Relaxed structures from a DFT study of an adatom of P on free-standing monolayer 2H-MoS2

They can include metastable forms and reference structures, such as a clean host or a free molecule. Learned potentials proposed many of the starting structures, and made any amorphous part.

A slab (Mo36PS72, charge +1, net moment 2 μB), relaxed in rev-vdW-DF2:
109
Lattice="19.0201 0 0 -9.5101 16.4719 0 0 0 19" pbc="T T F"
S -0.007 1.833 6.918
S 3.177 1.833 6.918
S 6.343 1.832 6.915
S 9.511 1.832 6.909
S 12.679 1.832 6.909
S 15.847 1.832 6.916
S -1.588 4.576 6.914
S 1.585 4.57 6.918
S 4.758 4.576 6.913
S 7.927 4.576 6.909
S 11.095 4.576 6.908
S 14.263 4.576 6.909
S -3.171 7.32 6.91
S -0.001 7.319 6.911
S 3.171 7.319 6.911
S 6.341 7.32 6.91
S 9.511 7.319 6.909
S 12.679 7.319 6.909
S -4.756 10.063 6.913
S -1.587 10.067 6.911
S 1.585 10.066 6.911
S 4.757 10.067 6.911
S 7.926 10.063 6.914
S 11.095 10.063 6.916
S -6.341 12.804 6.918
S -3.175 12.814 6.918
S -0.002 12.813 6.911
S 3.172 12.813 6.911
S 6.345 12.815 6.919
S 9.511 12.804 6.918
S -4.749 15.562 6.918
S -1.583 15.559 6.913
S 1.585 15.558 6.91
S 4.753 15.559 6.914
S 7.919 15.562 6.918
S -7.925 15.557 6.963
Mo 3.206 0.021 8.496
Mo 6.348 0.003 8.487
Mo 9.512 0.003 8.479
Mo 12.678 0.003 8.48
Mo 15.842 0.003 8.488
Mo 18.984 0.021 8.496
Mo 1.585 2.739 8.49
Mo 7.929 2.748 8.48
Mo 11.095 2.747 8.478
Mo 14.261 2.748 8.481
Mo 4.761 2.751 8.487
Mo 17.428 2.751 8.488
Mo -0.002 5.49 8.482
Mo 3.172 5.49 8.482
Mo 6.344 5.491 8.48
Mo 9.511 5.49 8.478
Mo 12.679 5.49 8.478
Mo 15.846 5.491 8.48
Mo -1.586 8.235 8.479
Mo 1.585 8.235 8.479
Mo 4.756 8.235 8.479
Mo 7.926 8.233 8.48
Mo 11.095 8.231 8.48
Mo 14.264 8.232 8.479
Mo -3.172 10.98 8.482
Mo -0.001 10.982 8.479
Mo 3.171 10.982 8.479
Mo 6.342 10.98 8.482
Mo 9.508 10.973 8.488
Mo 12.682 10.973 8.487
Mo -4.761 13.73 8.49
Mo -1.585 13.729 8.482
Mo 1.585 13.728 8.479
Mo 4.755 13.729 8.482
Mo 7.931 13.73 8.49
Mo 11.095 13.685 8.496
S 9.514 1.833 10.048
S 12.676 1.833 10.048
S 7.929 4.578 10.048
S 11.095 4.576 10.047
S 14.261 4.578 10.048
S -3.171 7.32 10.048
S 0 7.322 10.048
S 3.17 7.322 10.048
S 6.341 7.32 10.048
S 9.51 7.316 10.048
S 12.68 7.316 10.048
S -1.584 10.065 10.048
S 1.585 10.066 10.046
S 4.754 10.065 10.048
S 0.001 12.811 10.048
S 3.169 12.811 10.048
S -7.925 15.557 10.013
S 1.585 15.558 10.048
S -0.013 1.849 10.063
S 3.183 1.85 10.063
S 6.352 1.837 10.054
S 15.838 1.837 10.054
S -1.591 4.584 10.052
S 1.585 4.577 10.052
S 4.761 4.584 10.052
S -4.751 10.057 10.052
S 7.921 10.057 10.052
S 11.095 10.053 10.054
S -6.329 12.791 10.063
S -3.168 12.811 10.051
S 6.338 12.811 10.052
S 9.5 12.791 10.063
S -4.732 15.558 10.063
S -1.575 15.558 10.051
S 4.745 15.558 10.052
S 7.902 15.558 10.063
P -7.927 15.558 12.092

A slab (Mo81PS162, charge +1, net moment 2 μB), relaxed in r2SCAN+rVV10:
244
Lattice="28.5506 0 0 -14.2753 24.7256 0 0 0 19" pbc="T T F"
S -0.008 1.834 6.949
S 3.18 1.834 6.949
S 6.348 1.833 6.942
S 9.518 1.834 6.929
S 12.69 1.833 6.921
S 15.861 1.833 6.918
S 19.033 1.833 6.921
S 22.204 1.834 6.929
S 25.375 1.833 6.943
S -1.59 4.578 6.938
S 1.586 4.571 6.944
S 4.762 4.578 6.938
S 7.933 4.579 6.929
S 11.104 4.58 6.922
S 14.276 4.579 6.917
S 17.447 4.579 6.917
S 20.618 4.58 6.921
S 23.789 4.579 6.929
S -3.174 7.325 6.925
S 0 7.32 6.93
S 3.173 7.32 6.93
S 6.347 7.325 6.925
S 9.518 7.326 6.921
S 12.69 7.326 6.917
S 15.861 7.326 6.916
S 19.033 7.326 6.917
S 22.205 7.326 6.921
S -4.76 10.072 6.92
S -1.587 10.07 6.922
S 1.586 10.069 6.922
S 4.759 10.07 6.922
S 7.932 10.072 6.92
S 11.104 10.073 6.918
S 14.276 10.073 6.917
S 17.447 10.073 6.917
S 20.619 10.073 6.918
S -6.346 12.82 6.92
S -3.174 12.82 6.919
S -0.001 12.819 6.918
S 3.173 12.819 6.918
S 6.346 12.82 6.919
S 9.518 12.82 6.92
S 12.69 12.819 6.921
S 15.861 12.819 6.922
S 19.033 12.819 6.921
S -7.933 15.567 6.926
S -4.762 15.569 6.922
S -1.588 15.568 6.918
S 1.586 15.568 6.917
S 4.76 15.568 6.918
S 7.934 15.569 6.922
S 11.105 15.567 6.926
S 14.276 15.566 6.929
S 17.446 15.565 6.929
S -9.519 18.313 6.937
S -6.35 18.318 6.93
S -3.176 18.318 6.923
S -0.001 18.317 6.918
S 3.174 18.317 6.918
S 6.349 18.318 6.923
S 9.522 18.318 6.93
S 12.692 18.313 6.938
S 15.861 18.312 6.943
S -11.105 21.055 6.949
S -7.938 21.066 6.943
S -4.763 21.066 6.93
S -1.589 21.065 6.922
S 1.586 21.064 6.919
S 4.761 21.065 6.922
S 7.936 21.066 6.93
S 11.11 21.067 6.944
S 14.277 21.055 6.949
S -9.511 23.815 6.948
S -6.343 23.813 6.937
S -3.173 23.812 6.926
S 0 23.811 6.92
S 3.173 23.811 6.92
S 6.345 23.812 6.925
S 9.516 23.813 6.938
S 12.683 23.815 6.949
S -12.689 23.81 6.998
Mo 3.21 0.022 8.515
Mo 6.355 0.003 8.502
Mo 9.522 0.004 8.487
Mo 12.692 0.002 8.478
Mo 15.861 0.002 8.475
Mo 19.031 0.002 8.478
Mo 22.2 0.004 8.487
Mo 25.368 0.003 8.503
Mo 28.512 0.022 8.515
Mo 1.586 2.743 8.506
Mo 11.107 2.75 8.48
Mo 14.277 2.749 8.475
Mo 17.446 2.749 8.475
Mo 4.766 2.755 8.503
Mo 7.938 2.752 8.49
Mo 20.615 2.75 8.48
Mo 23.785 2.752 8.49
Mo 26.956 2.755 8.503
Mo -0.003 5.494 8.493
Mo 3.175 5.494 8.493
Mo 6.35 5.498 8.487
Mo 9.522 5.497 8.48
Mo 12.692 5.496 8.475
Mo 15.861 5.496 8.473
Mo 19.031 5.496 8.475
Mo 22.201 5.497 8.48
Mo 25.373 5.498 8.487
Mo -4.761 8.243 8.478
Mo -1.588 8.241 8.481
Mo 1.586 8.24 8.483
Mo 4.76 8.241 8.481
Mo 7.934 8.243 8.478
Mo 11.105 8.242 8.475
Mo 14.276 8.241 8.473
Mo 17.447 8.241 8.473
Mo 20.618 8.242 8.475
Mo -6.346 10.988 8.475
Mo -3.174 10.988 8.476
Mo 0 10.988 8.476
Mo 3.173 10.988 8.476
Mo 6.346 10.988 8.476
Mo 9.518 10.988 8.475
Mo 12.69 10.987 8.475
Mo 15.861 10.986 8.475
Mo 19.033 10.987 8.475
Mo -7.931 13.733 8.478
Mo -4.76 13.736 8.476
Mo -1.587 13.736 8.474
Mo 1.586 13.736 8.473
Mo 4.759 13.736 8.474
Mo 7.932 13.736 8.476
Mo 11.104 13.733 8.478
Mo 14.275 13.731 8.48
Mo 17.448 13.731 8.48
Mo -6.346 16.483 8.482
Mo -3.174 16.484 8.476
Mo -0.001 16.484 8.473
Mo 3.173 16.484 8.473
Mo 6.346 16.484 8.476
Mo 9.518 16.483 8.482
Mo 12.689 16.477 8.487
Mo 15.861 16.475 8.49
Mo 19.034 16.477 8.487
Mo -7.933 19.229 8.492
Mo -4.76 19.232 8.483
Mo -1.587 19.232 8.476
Mo 1.586 19.232 8.474
Mo 4.759 19.232 8.476
Mo 7.932 19.232 8.483
Mo 11.105 19.229 8.493
Mo 14.273 19.22 8.503
Mo 17.45 19.22 8.502
Mo 15.861 21.934 8.516
Mo -9.521 21.981 8.506
Mo -6.344 21.981 8.492
Mo -3.172 21.98 8.482
Mo 0 21.98 8.476
Mo 3.172 21.98 8.476
Mo 6.344 21.98 8.481
Mo 9.516 21.981 8.493
Mo 12.693 21.981 8.506
S 9.528 1.836 10.042
S 12.695 1.834 10.034
S 15.861 1.833 10.031
S 19.028 1.834 10.034
S 22.194 1.836 10.042
S 7.941 4.586 10.042
S 11.11 4.583 10.034
S 14.278 4.581 10.03
S 17.445 4.581 10.03
S 20.613 4.583 10.034
S 23.782 4.586 10.042
S -3.178 7.333 10.038
S -0.002 7.331 10.041
S 3.174 7.331 10.041
S 6.35 7.333 10.038
S 9.522 7.33 10.034
S 12.692 7.327 10.03
S 15.861 7.326 10.029
S 19.031 7.327 10.03
S 22.201 7.33 10.034
S -4.761 10.075 10.032
S -1.588 10.076 10.033
S 1.586 10.076 10.034
S 4.76 10.076 10.033
S 7.933 10.075 10.032
S 11.105 10.073 10.031
S 14.276 10.07 10.03
S 17.447 10.07 10.03
S 20.618 10.073 10.031
S -6.344 12.818 10.032
S -3.172 12.821 10.03
S 0 12.821 10.03
S 3.172 12.821 10.03
S 6.345 12.821 10.03
S 9.516 12.818 10.032
S 12.688 12.814 10.034
S 15.861 12.813 10.034
S 19.035 12.814 10.034
S -7.928 15.56 10.038
S -4.757 15.565 10.033
S -1.586 15.568 10.03
S 1.586 15.568 10.028
S 4.758 15.568 10.03
S 7.929 15.565 10.033
S 11.1 15.56 10.038
S 14.274 15.556 10.042
S 17.449 15.556 10.042
S -9.51 18.3 10.05
S -6.341 18.311 10.041
S -3.17 18.314 10.034
S 0.001 18.315 10.03
S 3.172 18.315 10.03
S 6.343 18.314 10.034
S 9.513 18.311 10.041
S -4.753 21.062 10.041
S -1.583 21.063 10.033
S 1.586 21.063 10.03
S 4.755 21.063 10.033
S 7.925 21.062 10.041
S -12.689 23.81 10.018
S -6.328 23.812 10.05
S -3.164 23.811 10.038
S 0.003 23.811 10.032
S 3.17 23.811 10.032
S 6.336 23.811 10.038
S 6.361 1.841 10.054
S 25.362 1.841 10.055
S -0.014 1.855 10.067
S 3.186 1.855 10.067
S -1.596 4.593 10.05
S 1.586 4.585 10.052
S 4.768 4.592 10.05
S 12.682 18.3 10.05
S 15.862 18.296 10.055
S -11.09 21.039 10.067
S 14.262 21.039 10.067
S -7.925 21.059 10.051
S 11.097 21.059 10.052
S -9.49 23.811 10.067
S 9.5 23.812 10.05
S 12.662 23.811 10.067
P -12.691 23.811 12.084

A slab (Mo36PS72, net moment 1 μB), relaxed in rev-vdW-DF2:
109
Lattice="19.0201 0 0 -9.5101 16.4719 0 0 0 19" pbc="T T F"
S 0.004 1.836 6.933
S 3.169 1.83 6.941
S 6.34 1.83 6.939
S 9.509 1.83 6.938
S 12.68 1.831 6.935
S 15.848 1.846 6.919
S -1.584 4.576 6.942
S 1.585 4.578 6.94
S 4.755 4.576 6.939
S 7.925 4.576 6.938
S 11.095 4.577 6.937
S 14.265 4.58 6.937
S -3.169 7.322 6.941
S 0 7.322 6.943
S 3.168 7.321 6.941
S 6.339 7.32 6.937
S 9.511 7.32 6.937
S 12.682 7.322 6.939
S -4.754 10.067 6.942
S -1.585 10.067 6.944
S 1.584 10.066 6.942
S 4.751 10.063 6.937
S 7.926 10.065 6.935
S 11.099 10.064 6.937
S -6.339 12.813 6.942
S -3.17 12.811 6.943
S -0.001 12.811 6.943
S 3.169 12.811 6.941
S 6.328 12.802 6.923
S 9.524 12.801 6.918
S -7.918 15.558 6.934
S -4.753 15.556 6.94
S -1.586 15.555 6.941
S 1.581 15.555 6.938
S 4.741 15.553 6.925
S 7.93 15.561 6.954
Mo 0.022 0.015 8.508
Mo 6.341 0.001 8.508
Mo 9.509 0.001 8.507
Mo 12.677 -0.001 8.502
Mo 15.826 0.027 8.481
Mo 1.583 2.75 8.507
Mo 4.756 2.746 8.507
Mo 7.925 2.746 8.506
Mo 11.095 2.746 8.504
Mo 14.268 2.748 8.502
Mo 17.433 2.74 8.504
Mo -3.171 5.491 8.508
Mo 0.001 5.491 8.51
Mo 3.171 5.491 8.508
Mo 6.34 5.491 8.506
Mo 9.51 5.491 8.505
Mo 12.68 5.491 8.506
Mo -4.755 8.236 8.509
Mo -1.585 8.236 8.511
Mo 1.585 8.236 8.51
Mo 4.755 8.235 8.507
Mo 7.926 8.235 8.504
Mo 11.095 8.235 8.506
Mo -6.34 10.981 8.508
Mo -3.17 10.982 8.511
Mo 0 10.982 8.511
Mo 3.17 10.981 8.508
Mo 6.338 10.979 8.501
Mo 9.513 10.982 8.502
Mo -4.754 13.728 8.51
Mo -1.585 13.726 8.511
Mo 1.584 13.727 8.509
Mo 4.759 13.729 8.502
Mo 7.935 13.692 8.478
Mo 11.089 13.728 8.504
Mo -6.337 16.469 8.507
S 0.003 1.836 10.078
S 3.171 1.831 10.074
S 6.341 1.832 10.075
S 9.511 1.832 10.074
S 12.68 1.831 10.07
S 15.848 1.825 10.072
S -1.586 4.571 10.074
S 1.586 4.578 10.077
S 4.756 4.576 10.075
S 7.926 4.576 10.073
S 11.095 4.576 10.073
S 14.264 4.575 10.074
S -3.171 7.32 10.077
S 0 7.32 10.079
S 3.172 7.321 10.076
S 6.342 7.321 10.073
S 9.51 7.321 10.073
S 12.679 7.32 10.075
S -4.756 10.066 10.078
S -1.585 10.066 10.079
S 1.586 10.067 10.079
S 4.757 10.066 10.074
S 7.925 10.066 10.07
S 11.094 10.066 10.073
S -6.345 12.813 10.074
S -3.171 12.812 10.079
S 0.001 12.812 10.079
S 3.176 12.815 10.073
S 6.349 12.809 10.066
S 9.503 12.812 10.071
S 7.912 15.548 10.06
S -7.919 15.557 10.078
S -4.752 15.557 10.078
S -1.584 15.558 10.077
S 1.585 15.559 10.074
S 4.755 15.565 10.067
P 7.996 15.589 12.082

A slab (Mo81PS162, net moment 1 μB), relaxed in r2SCAN+rVV10:
244
Lattice="28.5506 0 0 -14.2753 24.7256 0 0 0 19" pbc="T T F"
S 25.377 1.847 6.937
S 11.092 21.053 6.94
S 14.288 21.053 6.936
S 9.503 23.805 6.942
S 0.005 1.837 6.952
S 3.173 1.832 6.958
S 6.346 1.832 6.957
S 9.517 1.831 6.958
S 12.689 1.831 6.957
S 15.86 1.831 6.956
S 19.032 1.832 6.953
S 22.205 1.833 6.951
S -1.585 4.58 6.957
S 1.587 4.582 6.957
S 4.759 4.58 6.957
S 7.931 4.579 6.957
S 11.103 4.579 6.957
S 14.275 4.579 6.955
S 17.447 4.579 6.954
S 20.619 4.581 6.953
S 23.791 4.584 6.952
S -3.172 7.328 6.956
S 0 7.327 6.958
S 3.173 7.328 6.958
S 6.344 7.327 6.957
S 9.517 7.326 6.956
S 12.689 7.326 6.955
S 15.861 7.326 6.955
S 19.034 7.327 6.954
S 22.206 7.329 6.955
S -4.758 10.074 6.957
S -1.586 10.074 6.959
S 1.586 10.074 6.959
S 4.758 10.074 6.958
S 7.93 10.073 6.957
S 11.102 10.073 6.955
S 14.275 10.073 6.954
S 17.448 10.074 6.955
S 20.621 10.074 6.956
S -6.344 12.821 6.958
S -3.172 12.821 6.959
S 0 12.821 6.96
S 3.172 12.821 6.959
S 6.343 12.82 6.958
S 9.516 12.82 6.955
S 12.689 12.82 6.954
S 15.862 12.82 6.954
S 19.035 12.821 6.956
S -7.929 15.568 6.957
S -4.758 15.568 6.959
S -1.586 15.568 6.96
S 1.586 15.568 6.96
S 4.757 15.568 6.958
S 7.928 15.566 6.956
S 11.102 15.566 6.953
S 14.276 15.566 6.952
S 17.45 15.567 6.955
S -9.515 18.315 6.957
S -6.344 18.315 6.959
S -3.172 18.315 6.96
S 0 18.315 6.96
S 3.171 18.315 6.959
S 6.343 18.315 6.957
S 9.513 18.311 6.952
S 12.69 18.314 6.95
S 15.866 18.312 6.952
S -11.102 21.064 6.957
S -7.93 21.062 6.959
S -4.758 21.062 6.959
S -1.587 21.062 6.959
S 1.585 21.062 6.959
S 4.757 21.061 6.957
S 7.929 21.062 6.955
S -12.683 23.811 6.952
S -9.513 23.809 6.957
S -6.343 23.809 6.959
S -3.172 23.809 6.959
S -0.001 23.809 6.958
S 3.17 23.809 6.956
S 6.339 23.808 6.952
S 12.695 23.814 6.973
Mo 0.022 0.014 8.516
Mo 6.346 0 8.514
Mo 9.518 0 8.514
Mo 12.689 0 8.514
Mo 15.861 0 8.512
Mo 19.032 0 8.51
Mo 22.202 -0.001 8.505
Mo 25.354 0.026 8.486
Mo 4.76 2.748 8.513
Mo 7.931 2.748 8.513
Mo 11.103 2.747 8.513
Mo 14.275 2.747 8.512
Mo 17.447 2.748 8.51
Mo 20.619 2.748 8.507
Mo 26.962 2.743 8.509
Mo 1.585 2.752 8.512
Mo 23.794 2.751 8.505
Mo -3.173 5.495 8.511
Mo 0.001 5.495 8.513
Mo 3.173 5.496 8.513
Mo 6.345 5.495 8.513
Mo 9.517 5.495 8.512
Mo 12.689 5.495 8.511
Mo 15.861 5.495 8.51
Mo 19.033 5.495 8.509
Mo 22.205 5.496 8.509
Mo -4.759 8.242 8.512
Mo -1.586 8.242 8.514
Mo 1.586 8.242 8.514
Mo 4.759 8.242 8.514
Mo 7.931 8.242 8.513
Mo 11.103 8.242 8.511
Mo 14.275 8.242 8.51
Mo 17.447 8.242 8.51
Mo 20.62 8.243 8.511
Mo -6.345 10.989 8.513
Mo -3.172 10.989 8.514
Mo 0 10.989 8.515
Mo 3.172 10.989 8.515
Mo 6.345 10.989 8.513
Mo 9.517 10.989 8.511
Mo 12.689 10.989 8.51
Mo 15.862 10.989 8.51
Mo 19.034 10.989 8.511
Mo -7.931 13.736 8.513
Mo -4.758 13.736 8.514
Mo -1.586 13.736 8.515
Mo 1.586 13.736 8.515
Mo 4.758 13.736 8.514
Mo 7.93 13.736 8.512
Mo 11.103 13.736 8.509
Mo 14.276 13.736 8.509
Mo 17.448 13.736 8.511
Mo -9.517 16.483 8.512
Mo -6.344 16.484 8.514
Mo -3.172 16.484 8.515
Mo 0 16.484 8.516
Mo 3.172 16.484 8.515
Mo 6.344 16.483 8.513
Mo 9.516 16.482 8.509
Mo 12.69 16.482 8.507
Mo 15.862 16.482 8.509
Mo -11.103 19.23 8.511
Mo -7.931 19.231 8.514
Mo -4.758 19.231 8.515
Mo -1.586 19.231 8.516
Mo 1.586 19.231 8.515
Mo 4.758 19.231 8.513
Mo 7.93 19.23 8.51
Mo 11.1 19.228 8.504
Mo 14.279 19.231 8.505
Mo 12.699 21.944 8.484
Mo -9.516 21.979 8.513
Mo -6.344 21.978 8.515
Mo -3.172 21.978 8.515
Mo 0 21.978 8.514
Mo 3.172 21.978 8.513
Mo 6.344 21.979 8.51
Mo 9.52 21.98 8.505
Mo 15.857 21.978 8.509
Mo -11.099 24.723 8.512
S 0.003 1.839 10.071
S 3.174 1.832 10.067
S 6.345 1.832 10.069
S 9.518 1.832 10.069
S 12.69 1.832 10.068
S 15.862 1.832 10.067
S 19.034 1.833 10.064
S 22.205 1.832 10.061
S 25.375 1.828 10.063
S -1.588 4.576 10.066
S 1.587 4.582 10.069
S 4.759 4.579 10.069
S 7.932 4.579 10.068
S 11.104 4.579 10.068
S 14.276 4.579 10.067
S 17.448 4.579 10.065
S 20.619 4.579 10.064
S 23.791 4.579 10.064
S -3.173 7.325 10.068
S -0.001 7.326 10.07
S 3.173 7.327 10.07
S 6.345 7.326 10.069
S 9.518 7.326 10.068
S 12.69 7.326 10.067
S 15.861 7.326 10.066
S 19.033 7.326 10.066
S 22.205 7.326 10.066
S -4.759 10.073 10.069
S -1.587 10.073 10.07
S 1.586 10.073 10.071
S 4.759 10.074 10.07
S 7.932 10.074 10.068
S 11.104 10.074 10.067
S 14.275 10.073 10.066
S 17.447 10.073 10.066
S 20.619 10.073 10.067
S -6.345 12.82 10.069
S -3.173 12.82 10.07
S 0 12.82 10.071
S 3.173 12.821 10.071
S 6.345 12.821 10.069
S 9.518 12.821 10.067
S 12.689 12.821 10.065
S 15.861 12.82 10.066
S 19.033 12.82 10.067
S -7.932 15.568 10.069
S -4.759 15.568 10.07
S -1.586 15.568 10.071
S 1.586 15.568 10.071
S 4.759 15.568 10.07
S 7.932 15.568 10.067
S 11.104 15.568 10.064
S 14.275 15.568 10.064
S 17.447 15.567 10.066
S -9.518 18.315 10.068
S -6.345 18.315 10.07
S -3.172 18.315 10.071
S 0 18.315 10.071
S 3.173 18.316 10.07
S 6.346 18.316 10.068
S 9.518 18.314 10.064
S 12.689 18.314 10.06
S 15.86 18.314 10.064
S -11.107 21.062 10.066
S -7.931 21.062 10.07
S -4.759 21.063 10.071
S -1.586 21.063 10.071
S 1.587 21.063 10.07
S 4.76 21.063 10.068
S 7.935 21.065 10.063
S 11.11 21.059 10.058
S 14.269 21.062 10.062
S -12.681 23.809 10.071
S -9.514 23.809 10.07
S -6.344 23.81 10.07
S -3.172 23.81 10.07
S 0 23.811 10.069
S 3.172 23.811 10.067
S 6.343 23.811 10.064
S 9.516 23.818 10.058
S 12.679 23.803 10.057
P 12.769 23.859 12.064

A slab (Mo36PS72, charge -1), relaxed in rev-vdW-DF2:
109
Lattice="19.0201 0 0 -9.5101 16.4719 0 0 0 19" pbc="T T F"
S 0 1.852 6.924
S 3.17 1.852 6.925
S -6.321 12.8 6.924
S 9.491 12.8 6.924
S -4.736 15.546 6.924
S 7.906 15.546 6.924
S -7.925 15.557 6.945
S 6.337 1.828 6.951
S 9.51 1.828 6.957
S 12.68 1.828 6.957
S 15.853 1.829 6.951
S -1.583 4.582 6.955
S 1.585 4.58 6.957
S 4.753 4.582 6.955
S 7.923 4.576 6.957
S 11.095 4.575 6.958
S 14.267 4.577 6.957
S -3.166 7.323 6.962
S 0.002 7.324 6.964
S 3.168 7.324 6.964
S 6.336 7.323 6.961
S 9.508 7.322 6.957
S 12.682 7.322 6.957
S -4.748 10.064 6.955
S -1.581 10.066 6.964
S 1.585 10.066 6.967
S 4.751 10.066 6.963
S 7.918 10.064 6.954
S 11.095 10.07 6.95
S -3.166 12.809 6.957
S 0.002 12.808 6.964
S 3.168 12.808 6.964
S 6.336 12.809 6.957
S -1.58 15.552 6.955
S 1.585 15.553 6.962
S 4.75 15.552 6.955
Mo 3.197 0.016 8.475
Mo 18.992 0.016 8.475
Mo -1.577 2.747 8.513
Mo 1.585 2.737 8.51
Mo 4.746 2.747 8.513
Mo 7.923 2.744 8.521
Mo 11.095 2.744 8.524
Mo 14.267 2.744 8.521
Mo -3.168 5.491 8.526
Mo 0 5.492 8.527
Mo 3.17 5.492 8.527
Mo 6.338 5.491 8.526
Mo 9.509 5.491 8.524
Mo 12.681 5.491 8.524
Mo -4.754 8.238 8.526
Mo -1.583 8.237 8.532
Mo 1.585 8.236 8.534
Mo 4.753 8.237 8.532
Mo 7.924 8.238 8.525
Mo 11.095 8.239 8.52
Mo -6.335 10.988 8.513
Mo -3.169 10.981 8.527
Mo 0 10.981 8.534
Mo 3.169 10.981 8.534
Mo 6.338 10.981 8.526
Mo 9.504 10.988 8.513
Mo -4.763 13.731 8.51
Mo -1.584 13.725 8.527
Mo 1.585 13.724 8.532
Mo 4.754 13.725 8.527
Mo 7.932 13.731 8.51
Mo 11.095 13.695 8.475
Mo -3.173 16.464 8.513
Mo -0.001 16.47 8.526
Mo 3.171 16.47 8.526
Mo 6.343 16.464 8.513
S 0.003 1.807 10.079
S 3.167 1.808 10.079
S 6.331 1.825 10.082
S 9.507 1.83 10.091
S 12.684 1.83 10.091
S 15.859 1.825 10.081
S -1.582 4.569 10.091
S 1.585 4.561 10.088
S 4.752 4.569 10.091
S 7.923 4.573 10.091
S 11.095 4.576 10.091
S 14.267 4.573 10.091
S -3.171 7.32 10.095
S 0 7.318 10.1
S 3.17 7.318 10.1
S 6.341 7.32 10.095
S 9.512 7.324 10.09
S 12.678 7.324 10.09
S -4.76 10.072 10.091
S -1.587 10.068 10.1
S 1.585 10.066 10.102
S 4.757 10.068 10.1
S 7.929 10.072 10.091
S 11.095 10.076 10.081
S -6.358 12.825 10.079
S -3.183 12.819 10.088
S -0.002 12.813 10.1
S 3.172 12.813 10.1
S 6.352 12.819 10.088
S 9.528 12.825 10.078
S -7.926 15.557 10.109
S -4.776 15.565 10.079
S -1.593 15.558 10.091
S 1.585 15.558 10.095
S 4.763 15.557 10.091
S 7.946 15.565 10.078
P -7.929 15.558 12.076
